Relaxed structures: P63/mcm Ti5Si3(10-10) on I4/mmm In(110)

3 cells of Ti5Si3(10-10) on 10 of In(110), with [1-210] along [3-3-1]; the film is strained by −0.5% and −2.6% in the plane and +0.8% along its normal. The learned potential PET-MAD placed the film on the substrate, for up to three pairs of terminations. DFT then relaxed up to 6 Å on each side of the interface, with the rest of the substrate held and the rest of the film rigid, and the same atoms of each slab alone.

The interface (50 In, 36 Si and 60 Ti atoms), relaxed in r2SCAN+rVV10:
146
Lattice="3.2605 6.6448 0 -13.3523 6.6448 0 0 0 35.84" pbc="T T F"
In -6.675 3.321 6.56
In -3.352 3.321 6.56
In -0.03 3.321 6.56
In -13.351 6.643 6.56
In -10.028 6.644 6.56
In -6.706 6.644 6.56
In -3.383 6.644 6.56
In -0.061 6.644 6.56
In -10.059 9.966 6.56
In -6.737 9.966 6.56
In -1.676 1.656 8.895
In -8.352 4.978 8.895
In -5.029 4.978 8.895
In -1.707 4.978 8.895
In 1.616 4.978 8.895
In -11.706 8.301 8.895
In -8.383 8.301 8.895
In -5.06 8.301 8.895
In -1.738 8.301 8.895
In -8.414 11.623 8.895
In 0 0 11.23
In -6.676 3.322 11.23
In -3.354 3.322 11.23
In -0.031 3.322 11.23
In -10.03 6.645 11.23
In -6.707 6.645 11.23
In -3.385 6.645 11.23
In -0.062 6.645 11.23
In -10.061 9.967 11.23
In -6.738 9.967 11.23
In -1.445 1.554 13.425
In -8.361 5.076 13.432
In -1.774 4.928 13.507
In -5.142 8.27 13.468
In -1.58 8.37 13.462
In -8.574 8.53 13.455
In -11.646 7.601 13.737
In -5.064 4.986 13.793
In 1.872 4.495 14.063
In -8.771 11.927 15.696
In -2.658 6.941 15.803
In 0.438 7.316 15.829
In -7.091 9.359 15.819
In -4.013 9.8 15.789
In -0.679 4.559 16.25
In -9.035 5.649 16.224
In -0.009 1.179 16.319
In -4.306 3.269 16.274
In -5.607 6.821 16.276
In -10.11 9.241 16.262
Ti -2.033 2.579 18.072
Ti -6.499 4.787 18.084
Ti -3.468 5.354 18.081
Ti -10.982 7.027 18.059
Ti -7.915 7.588 18.071
Ti 1.006 3.148 18.159
Ti 1.107 6.177 18.449
Ti -1.103 7.295 18.41
Ti -3.346 8.392 18.378
Ti -5.584 9.512 18.4
Ti -7.822 10.65 18.393
Ti -10.04 11.725 18.42
Si -0.07 0.976 19.029
Si -4.532 3.186 18.999
Si -1.018 4.762 18.988
Si -8.975 5.409 18.97
Si -5.431 6.971 18.993
Si -9.869 9.171 18.993
Si -2.637 1.379 20.295
Si -7.095 3.583 20.282
Si 1.595 4.367 20.322
Si -11.556 5.82 20.287
Si -2.863 6.571 20.285
Si -7.322 8.796 20.281
Ti -0.528 2.878 20.7
Ti -2.765 3.969 20.698
Ti -4.983 5.083 20.695
Ti -7.205 6.192 20.683
Ti -9.429 7.288 20.69
Ti -11.646 8.413 20.703
Ti -0.408 5.929 21.281
Ti 2.608 6.452 21.311
Ti -4.863 8.146 21.285
Ti -1.836 8.66 21.289
Ti -9.308 10.364 21.288
Ti -6.292 10.887 21.273
Ti -2.476 1.732 22.844
Ti -6.93 3.939 22.838
Ti -11.374 6.159 22.841
Ti -3.032 6.228 22.84
Ti -7.479 8.444 22.837
Si 0.241 1.609 22.857
Si -4.214 3.821 22.855
Ti 1.421 4.011 22.854
Si -1.298 4.137 22.855
Si -8.659 6.035 22.851
Si -5.751 6.349 22.852
Si -10.19 8.563 22.855
Ti -0.416 5.912 24.479
Ti 2.623 6.475 24.479
Ti -4.867 8.127 24.479
Ti -1.828 8.69 24.479
Ti -9.318 10.342 24.479
Ti -6.279 10.905 24.479
Ti -0.527 2.871 24.986
Ti -2.754 3.978 24.999
Ti -4.978 5.086 24.986
Ti -7.204 6.193 24.999
Ti -9.429 7.301 24.986
Ti -11.655 8.408 24.999
Si -2.617 1.401 25.401
Si -7.068 3.616 25.401
Si 1.563 4.339 25.401
Si -11.519 5.831 25.401
Si -2.888 6.554 25.401
Si -7.338 8.769 25.401
Si -0.065 1.033 26.771
Si -4.516 3.248 26.771
Si -0.988 4.706 26.77
Si -8.966 5.463 26.771
Si -5.439 6.921 26.77
Si -9.89 9.136 26.77
Ti -1.122 7.299 27.135
Ti -5.573 9.514 27.135
Ti -10.024 11.729 27.135
Ti 1.104 6.193 27.233
Ti -3.347 8.408 27.233
Ti -7.797 10.623 27.233
Ti -2.075 2.586 27.746
Ti 1.02 3.153 27.743
Ti -6.526 4.801 27.746
Ti -3.43 5.368 27.743
Ti -10.977 7.016 27.746
Ti -7.881 7.583 27.743
Ti -0.276 0.71 29.215
Ti -4.727 2.925 29.215
Ti -0.777 5.031 29.215
Ti -9.178 5.14 29.215
Ti -5.228 7.246 29.215
Ti -9.679 9.461 29.215
Si 1.998 4.897 29.362
Si -2.453 7.112 29.362
Si 0.207 7.489 29.363
Si -6.904 9.327 29.362
Si -4.244 9.704 29.363
Si -8.695 11.919 29.363

The strained slab of P63/mcm Ti5Si3(10-10) alone (36 Si and 60 Ti atoms), relaxed in r2SCAN+rVV10:
96
Lattice="3.2605 6.6448 0 -13.3523 6.6448 0 0 0 25.6" pbc="T T F"
Ti -2.072 2.525 7.181
Ti 1.033 3.217 7.181
Ti -6.523 4.739 7.181
Ti -3.418 5.433 7.181
Ti -10.974 6.954 7.181
Ti -7.869 7.647 7.181
Ti 1.111 6.192 7.588
Ti -1.116 7.301 7.588
Ti -3.34 8.407 7.588
Ti -5.566 9.515 7.588
Ti -7.791 10.623 7.588
Ti -10.017 11.73 7.588
Si -0.047 1.016 7.9
Si -4.498 3.231 7.899
Si -0.993 4.726 7.898
Si -8.949 5.446 7.9
Si -5.444 6.941 7.898
Si -9.894 9.155 7.897
Si -2.635 1.383 9.395
Si -7.086 3.597 9.396
Si 1.596 4.359 9.397
Si -11.537 5.812 9.396
Si -2.855 6.574 9.397
Si -7.305 8.789 9.396
Ti -0.52 2.871 9.719
Ti -2.745 3.978 9.718
Ti -4.971 5.086 9.719
Ti -7.196 6.193 9.718
Ti -9.421 7.301 9.719
Ti -11.647 8.408 9.718
Ti -0.411 5.907 10.304
Ti 2.632 6.479 10.305
Ti -4.862 8.122 10.304
Ti -1.818 8.694 10.305
Ti -9.313 10.337 10.304
Ti -6.269 10.909 10.305
Si 0.25 1.613 11.894
Ti -2.463 1.741 11.9
Si -4.201 3.828 11.894
Ti -6.913 3.956 11.9
Ti 1.423 4.001 11.901
Si -1.29 4.13 11.895
Si -8.652 6.043 11.894
Ti -11.364 6.171 11.901
Ti -3.028 6.216 11.901
Si -5.741 6.345 11.895
Ti -7.479 8.431 11.901
Si -10.192 8.56 11.895
Ti -0.409 5.913 13.522
Ti 2.63 6.476 13.522
Ti -4.86 8.128 13.522
Ti -1.821 8.691 13.522
Ti -9.31 10.342 13.522
Ti -6.271 10.905 13.522
Ti -0.52 2.872 14.029
Ti -2.746 3.979 14.041
Ti -4.971 5.087 14.029
Ti -7.197 6.194 14.041
Ti -9.422 7.301 14.029
Ti -11.648 8.409 14.041
Si -2.61 1.402 14.444
Si -7.061 3.617 14.444
Si 1.57 4.34 14.444
Si -11.511 5.832 14.444
Si -2.88 6.555 14.444
Si -7.331 8.77 14.444
Si -0.058 1.034 15.814
Si -4.508 3.248 15.814
Si -0.981 4.707 15.813
Si -8.959 5.463 15.814
Si -5.432 6.921 15.813
Si -9.883 9.136 15.813
Ti -1.115 7.299 16.178
Ti -5.566 9.514 16.178
Ti -10.016 11.729 16.178
Ti 1.112 6.194 16.276
Ti -3.339 8.409 16.276
Ti -7.79 10.623 16.276
Ti -2.068 2.587 16.789
Ti 1.028 3.154 16.786
Ti -6.518 4.802 16.789
Ti -3.423 5.369 16.786
Ti -10.969 7.017 16.789
Ti -7.874 7.584 16.786
Ti -0.269 0.711 18.258
Ti -4.72 2.926 18.258
Ti -0.77 5.032 18.258
Ti -9.171 5.141 18.258
Ti -5.221 7.246 18.258
Ti -9.671 9.461 18.258
Si 2.005 4.898 18.405
Si -2.446 7.113 18.405
Si 0.214 7.489 18.406
Si -6.897 9.328 18.405
Si -4.237 9.704 18.406
Si -8.687 11.919 18.406

The interface (50 In, 36 Si and 60 Ti atoms), relaxed in r2SCAN+rVV10:
146
Lattice="3.2605 6.6448 0 -13.3523 6.6448 0 0 0 35.84" pbc="T T F"
In -6.675 3.321 6.608
In -3.352 3.321 6.608
In -0.03 3.321 6.608
In -13.351 6.643 6.608
In -10.028 6.644 6.608
In -6.706 6.644 6.608
In -3.383 6.644 6.608
In -0.061 6.644 6.608
In -10.059 9.966 6.608
In -6.737 9.966 6.608
In -1.676 1.656 8.943
In -8.352 4.978 8.943
In -5.029 4.978 8.943
In -1.707 4.978 8.943
In 1.616 4.978 8.943
In -11.706 8.301 8.943
In -8.383 8.301 8.943
In -5.06 8.301 8.943
In -1.738 8.301 8.943
In -8.414 11.623 8.943
In 0 0 11.278
In -6.676 3.322 11.278
In -3.354 3.322 11.278
In -0.031 3.322 11.278
In -10.03 6.645 11.278
In -6.707 6.645 11.278
In -3.385 6.645 11.278
In -0.062 6.645 11.278
In -10.061 9.967 11.278
In -6.738 9.967 11.278
In -8.315 8.311 13.297
In -1.919 4.912 13.531
In -1.495 1.617 13.588
In -8.875 4.923 13.737
In -5.301 4.916 13.652
In -1.518 8.338 13.679
In -10.898 11.558 13.741
In -11.55 6.673 13.881
In -4.633 8.468 14.036
In -11.679 9.222 15.45
In -8.571 10.1 15.543
In 0.104 5.511 15.573
In -6.899 6.989 15.578
In -3.379 6.236 15.828
In -1.254 2.135 16.499
In -5.466 10.375 16.534
In -5.79 4.17 16.576
In -10.133 6.451 16.567
In -0.894 8.337 16.591
In -9.955 12.727 16.61
Si -0.357 4.039 18.098
Si -9.26 8.463 18.088
Si -6.419 8.485 18.114
Si -10.875 10.718 18.102
Ti -3.124 4.015 18.186
Ti -7.633 6.132 18.215
Si -4.892 6.186 18.157
Si -1.879 6.354 18.153
Ti 0.87 6.388 18.215
Ti -12.056 8.352 18.211
Ti -3.629 8.52 18.17
Ti -8.055 10.817 18.222
Ti -1.258 2.148 19.747
Ti -5.719 4.338 19.773
Ti -10.167 6.573 19.759
Ti -1.051 8.194 19.776
Ti -5.515 10.38 19.752
Ti -9.96 12.6 19.767
Ti 1.065 4.051 20.257
Ti -1.156 5.156 20.285
Ti -3.383 6.267 20.265
Ti -5.613 7.373 20.292
Ti -7.843 8.474 20.251
Ti -10.067 9.585 20.269
Si -3.27 3.69 20.694
Si -7.726 5.892 20.707
Si 0.952 6.637 20.708
Si -12.177 8.116 20.706
Si -3.502 8.841 20.687
Si -7.949 11.053 20.712
Si -0.676 3.298 22.073
Si -5.133 5.515 22.077
Si -1.634 7.008 22.078
Si -9.584 7.731 22.072
Si -6.101 9.23 22.074
Si -10.539 11.438 22.075
Ti -0.565 0.724 22.482
Ti -2.789 1.841 22.477
Ti -5.016 2.94 22.475
Ti -7.243 4.04 22.475
Ti -9.467 5.158 22.483
Ti -11.693 6.263 22.481
Ti -2.675 4.878 23.011
Ti 0.36 5.432 23.009
Ti -7.13 7.093 23.01
Ti -4.095 7.65 23.006
Ti -11.577 9.308 23.015
Ti -8.549 9.862 23.016
Ti -0.842 2.964 24.624
Si -3.557 3.094 24.623
Ti -5.292 5.179 24.624
Si -8.007 5.309 24.623
Si 1.234 7.216 24.624
Ti -1.479 7.346 24.624
Ti -9.743 7.394 24.624
Si -12.458 7.524 24.623
Si -3.217 9.431 24.624
Ti -5.93 9.561 24.624
Si -7.668 11.646 24.624
Ti -10.38 11.776 24.624
Ti -2.679 4.872 26.208
Ti 0.357 5.433 26.205
Ti -7.13 7.086 26.208
Ti -4.094 7.648 26.205
Ti -11.581 9.301 26.208
Ti -8.544 9.863 26.205
Ti -0.567 0.723 26.79
Ti -2.791 1.833 26.791
Ti -5.017 2.938 26.79
Ti -7.242 4.047 26.791
Ti -9.468 5.152 26.79
Ti -11.692 6.262 26.791
Si -0.676 3.314 27.126
Si -5.127 5.529 27.126
Si -1.644 6.992 27.126
Si -9.578 7.744 27.126
Si -6.095 9.207 27.126
Si -10.546 11.422 27.126
Si -3.268 3.686 28.614
Si -7.719 5.901 28.614
Si 0.943 6.617 28.608
Si -12.169 8.115 28.614
Si -3.507 8.832 28.608
Si -7.958 11.047 28.608
Ti 1.065 4.045 28.913
Ti -1.161 5.154 28.907
Ti -3.386 6.26 28.913
Ti -5.612 7.369 28.907
Ti -7.837 8.475 28.913
Ti -10.063 9.584 28.907
Ti -1.252 2.157 29.336
Ti -5.703 4.372 29.336
Ti -10.154 6.587 29.336
Ti -1.074 8.146 29.339
Ti -5.524 10.361 29.339
Ti -9.975 12.576 29.339

The strained slab of P63/mcm Ti5Si3(10-10) alone (36 Si and 60 Ti atoms), relaxed in r2SCAN+rVV10:
96
Lattice="3.2605 6.6448 0 -13.3523 6.6448 0 0 0 25.6" pbc="T T F"
Si -0.298 3.872 7.172
Si -4.751 6.087 7.173
Si -2.023 6.421 7.173
Si -9.204 8.302 7.173
Si -6.473 8.636 7.173
Si -10.927 10.851 7.173
Ti -3.066 3.987 7.309
Ti -7.517 6.202 7.309
Ti 0.743 6.308 7.309
Ti -11.968 8.415 7.309
Ti -3.708 8.522 7.309
Ti -8.159 10.736 7.309
Ti -1.252 2.113 8.797
Ti -5.703 4.328 8.797
Ti -10.155 6.542 8.797
Ti -1.071 8.181 8.798
Ti -5.522 10.395 8.798
Ti -9.973 12.61 8.797
Ti -1.161 5.146 9.311
Ti -5.612 7.361 9.312
Ti -10.063 9.577 9.311
Ti 1.063 4.039 9.377
Ti -3.387 6.254 9.376
Ti -7.838 8.469 9.375
Si -3.261 3.664 9.771
Si -7.713 5.879 9.771
Si 0.938 6.63 9.771
Si -12.163 8.093 9.771
Si -3.513 8.845 9.771
Si -7.964 11.059 9.771
Si -0.697 3.295 11.139
Si -5.148 5.51 11.139
Si -1.627 6.998 11.139
Si -9.598 7.725 11.139
Si -6.078 9.213 11.139
Si -10.528 11.428 11.14
Ti -0.567 0.717 11.54
Ti -2.792 1.824 11.547
Ti -5.018 2.932 11.54
Ti -7.243 4.039 11.547
Ti -9.468 5.147 11.54
Ti -11.694 6.254 11.547
Ti -2.679 4.878 12.09
Ti 0.355 5.415 12.089
Ti -7.13 7.093 12.09
Ti -4.095 7.63 12.089
Ti -11.581 9.308 12.09
Ti -8.546 9.845 12.089
Ti -0.843 2.955 13.691
Si -3.558 3.086 13.69
Ti -5.294 5.17 13.691
Si -8.008 5.301 13.69
Si 1.233 7.207 13.69
Ti -1.48 7.337 13.691
Ti -9.744 7.385 13.691
Si -12.459 7.516 13.69
Si -3.218 9.422 13.69
Ti -5.931 9.552 13.691
Si -7.669 11.637 13.69
Ti -10.382 11.767 13.691
Ti -2.681 4.863 15.274
Ti 0.356 5.424 15.271
Ti -7.131 7.078 15.274
Ti -4.095 7.639 15.271
Ti -11.582 9.293 15.274
Ti -8.546 9.854 15.271
Ti -0.568 0.714 15.856
Ti -2.792 1.824 15.857
Ti -5.019 2.929 15.856
Ti -7.243 4.039 15.857
Ti -9.469 5.144 15.856
Ti -11.694 6.254 15.857
Si -0.677 3.306 16.192
Si -5.128 5.521 16.192
Si -1.646 6.983 16.193
Si -9.579 7.736 16.192
Si -6.096 9.198 16.193
Si -10.547 11.413 16.193
Si -3.269 3.677 17.68
Si -7.72 5.892 17.68
Si 0.942 6.609 17.675
Si -12.171 8.107 17.68
Si -3.509 8.824 17.675
Si -7.959 11.039 17.675
Ti 1.063 4.036 17.979
Ti -1.163 5.145 17.974
Ti -3.387 6.251 17.979
Ti -5.613 7.36 17.974
Ti -7.838 8.466 17.979
Ti -10.064 9.575 17.974
Ti -1.253 2.148 18.402
Ti -5.704 4.363 18.402
Ti -10.155 6.578 18.402
Ti -1.075 8.137 18.405
Ti -5.526 10.352 18.405
Ti -9.976 12.567 18.405

The interface (50 In, 36 Si and 60 Ti atoms), relaxed in r2SCAN+rVV10:
146
Lattice="3.2605 6.6448 0 -13.3523 6.6448 0 0 0 36" pbc="T T F"
In -6.675 3.321 6.556
In -3.352 3.321 6.556
In -0.03 3.321 6.556
In -13.351 6.643 6.556
In -10.028 6.644 6.556
In -6.706 6.644 6.556
In -3.383 6.644 6.556
In -0.061 6.644 6.556
In -10.059 9.966 6.556
In -6.737 9.966 6.556
In -1.676 1.656 8.891
In -8.352 4.978 8.891
In -5.029 4.978 8.891
In -1.707 4.978 8.891
In 1.616 4.978 8.891
In -11.706 8.301 8.891
In -8.383 8.301 8.891
In -5.06 8.301 8.891
In -1.738 8.301 8.891
In -8.414 11.623 8.891
In 0 0 11.226
In -6.676 3.322 11.226
In -3.354 3.322 11.226
In -0.031 3.322 11.226
In -10.03 6.645 11.226
In -6.707 6.645 11.226
In -3.385 6.645 11.226
In -0.062 6.645 11.226
In -10.061 9.967 11.226
In -6.738 9.967 11.226
In -1.333 1.778 13.441
In -5.211 5.069 13.506
In -1.817 8.095 13.472
In -11.565 8.214 13.546
In -5.135 8.309 13.495
In 1.36 4.928 13.621
In -8.477 11.487 13.566
In -8.543 5.291 13.742
In -1.909 4.948 13.877
In -8.262 8.371 14.144
In 0.467 7.145 15.631
In -3.762 9.89 15.591
In -4.086 3.36 15.667
In -10.121 12.697 15.801
In -10.224 6.741 16.08
In -6.119 6.709 16.114
In -10.759 9.727 16.064
In -6.759 10.091 16.127
In -1.007 3.232 16.272
In -2.575 6.872 16.31
Si -0.084 5.897 18.021
Si -8.021 6.707 18.045
Si -4.499 8.142 18.038
Si -8.896 10.381 18.026
Si 0.914 2.274 18.056
Si -3.497 4.542 18.057
Ti -3.406 1.901 18.233
Ti -5.638 3.001 18.25
Ti -1.181 0.778 18.25
Ti -7.857 4.1 18.271
Ti -10.075 5.19 18.43
Ti -12.265 6.352 18.364
Ti 2.025 4.442 18.837
Ti -10 8.246 18.886
Ti -6.926 8.821 18.926
Ti -5.548 6.051 18.998
Ti -1.059 3.846 19.064
Ti -2.501 6.57 19.099
Si -1.96 2 20.476
Ti -3.692 4.13 20.544
Si -6.412 4.218 20.481
Si 2.837 6.188 20.48
Ti 0.138 6.283 20.529
Si -10.845 6.492 20.519
Si -1.587 8.419 20.479
Ti -4.321 8.482 20.542
Si -6.019 10.566 20.509
Ti -8.77 10.716 20.544
Ti 0.78 1.932 20.552
Ti -8.133 6.338 20.552
Ti -1.077 3.811 22.117
Ti 1.964 4.38 22.099
Ti -5.517 6.026 22.11
Ti -2.473 6.6 22.117
Ti -9.962 8.255 22.128
Ti -6.931 8.799 22.119
Ti -1.179 0.774 22.656
Ti -3.403 1.882 22.657
Ti -5.629 2.99 22.658
Ti -7.852 4.097 22.667
Ti -10.081 5.203 22.653
Ti -12.311 6.311 22.657
Si 0.925 2.244 23.064
Si -3.525 4.458 23.064
Si -0.022 5.95 23.065
Si -7.976 6.673 23.064
Si -4.473 8.165 23.065
Si -8.924 10.38 23.065
Si -1.654 2.628 24.459
Si -6.104 4.843 24.459
Si 2.557 5.566 24.46
Si -10.555 7.058 24.459
Si -1.894 7.781 24.46
Si -6.344 9.996 24.46
Ti 0.451 4.098 24.848
Ti -1.774 5.204 24.846
Ti -4 6.313 24.848
Ti -6.224 7.419 24.846
Ti -8.45 8.527 24.848
Ti -10.675 9.634 24.846
Ti 0.341 1.058 25.378
Ti -4.11 3.273 25.378
Ti -8.561 5.488 25.378
Ti 0.561 7.137 25.378
Ti -3.889 9.351 25.378
Ti -8.34 11.566 25.378
Si 1.219 2.833 27.012
Ti -1.518 2.914 26.963
Si -3.232 5.048 27.012
Ti -5.968 5.129 26.963
Ti 2.421 5.279 26.962
Si -0.315 5.361 27.011
Ti -10.419 7.344 26.963
Si -7.683 7.263 27.012
Ti -2.03 7.494 26.962
Si -4.766 7.576 27.011
Ti -6.481 9.709 26.962
Si -9.217 9.791 27.011
Ti 0.35 1.082 28.674
Ti -4.1 3.297 28.674
Ti -8.551 5.511 28.674
Ti 0.552 7.118 28.667
Ti -3.899 9.333 28.667
Ti -8.35 11.548 28.667
Ti 0.446 4.098 29.173
Ti -1.772 5.205 29.187
Ti -4.005 6.313 29.173
Ti -6.223 7.42 29.187
Ti -8.455 8.528 29.173
Ti -10.673 9.634 29.187
Si -1.656 2.638 29.525
Si -6.107 4.853 29.525
Si 2.55 5.56 29.522
Si -10.557 7.068 29.525
Si -1.901 7.775 29.522
Si -6.351 9.99 29.522

The strained slab of P63/mcm Ti5Si3(10-10) alone (36 Si and 60 Ti atoms), relaxed in r2SCAN+rVV10:
96
Lattice="3.2605 6.6448 0 -13.3523 6.6448 0 0 0 25.6" pbc="T T F"
Si 0.93 2.226 7.027
Si -3.52 4.441 7.027
Si -0.021 5.939 7.026
Si -7.971 6.656 7.027
Si -4.472 8.154 7.026
Si -8.923 10.369 7.026
Ti -1.176 0.76 7.383
Ti -3.401 1.868 7.373
Ti -5.627 2.975 7.382
Ti -7.852 4.082 7.373
Ti -10.077 5.19 7.382
Ti -12.303 6.297 7.373
Ti -1.063 3.802 7.932
Ti 1.972 4.363 7.931
Ti -5.514 6.017 7.932
Ti -2.478 6.578 7.931
Ti -9.965 8.232 7.932
Ti -6.929 8.793 7.931
Si -1.937 2.034 9.535
Si -6.388 4.249 9.535
Si 2.846 6.13 9.535
Si -10.839 6.464 9.535
Si -1.604 8.345 9.535
Si -6.055 10.56 9.535
Ti 0.769 1.892 9.586
Ti -3.682 4.107 9.586
Ti -8.132 6.322 9.586
Ti 0.14 6.273 9.586
Ti -4.311 8.488 9.586
Ti -8.762 10.703 9.586
Ti -1.064 3.805 11.167
Ti 1.972 4.36 11.167
Ti -5.514 6.02 11.167
Ti -2.479 6.574 11.167
Ti -9.965 8.235 11.167
Ti -6.929 8.789 11.167
Ti -1.176 0.759 11.692
Ti -3.401 1.867 11.694
Ti -5.627 2.974 11.692
Ti -7.852 4.082 11.694
Ti -10.078 5.189 11.692
Ti -12.303 6.297 11.694
Si 0.928 2.229 12.105
Si -3.523 4.444 12.105
Si -0.02 5.935 12.105
Si -7.973 6.659 12.105
Si -4.47 8.15 12.105
Si -8.921 10.365 12.105
Si -1.651 2.613 13.5
Si -6.101 4.828 13.5
Si 2.56 5.551 13.5
Si -10.552 7.043 13.5
Si -1.891 7.766 13.5
Si -6.342 9.981 13.5
Ti 0.454 4.083 13.888
Ti -1.771 5.189 13.887
Ti -3.997 6.298 13.888
Ti -6.222 7.404 13.887
Ti -8.448 8.512 13.888
Ti -10.672 9.619 13.887
Ti 0.344 1.043 14.418
Ti -4.107 3.258 14.418
Ti -8.558 5.473 14.418
Ti 0.564 7.122 14.419
Ti -3.887 9.337 14.419
Ti -8.337 11.552 14.419
Ti -1.515 2.899 16.004
Ti -5.965 5.114 16.004
Ti 2.424 5.264 16.002
Ti -10.416 7.329 16.004
Ti -2.027 7.479 16.002
Ti -6.478 9.694 16.002
Si 1.222 2.819 16.053
Si -3.229 5.033 16.053
Si -0.312 5.346 16.051
Si -7.68 7.248 16.053
Si -4.763 7.561 16.051
Si -9.214 9.776 16.051
Ti 0.353 1.067 17.714
Ti -4.098 3.282 17.714
Ti -8.548 5.497 17.714
Ti 0.555 7.103 17.708
Ti -3.896 9.318 17.708
Ti -8.347 11.533 17.708
Ti 0.449 4.083 18.213
Ti -1.769 5.19 18.227
Ti -4.002 6.298 18.213
Ti -6.22 7.405 18.227
Ti -8.453 8.513 18.213
Ti -10.671 9.62 18.227
Si -1.653 2.623 18.565
Si -6.104 4.838 18.565
Si 2.553 5.545 18.563
Si -10.555 7.053 18.565
Si -1.898 7.76 18.563
Si -6.349 9.975 18.563
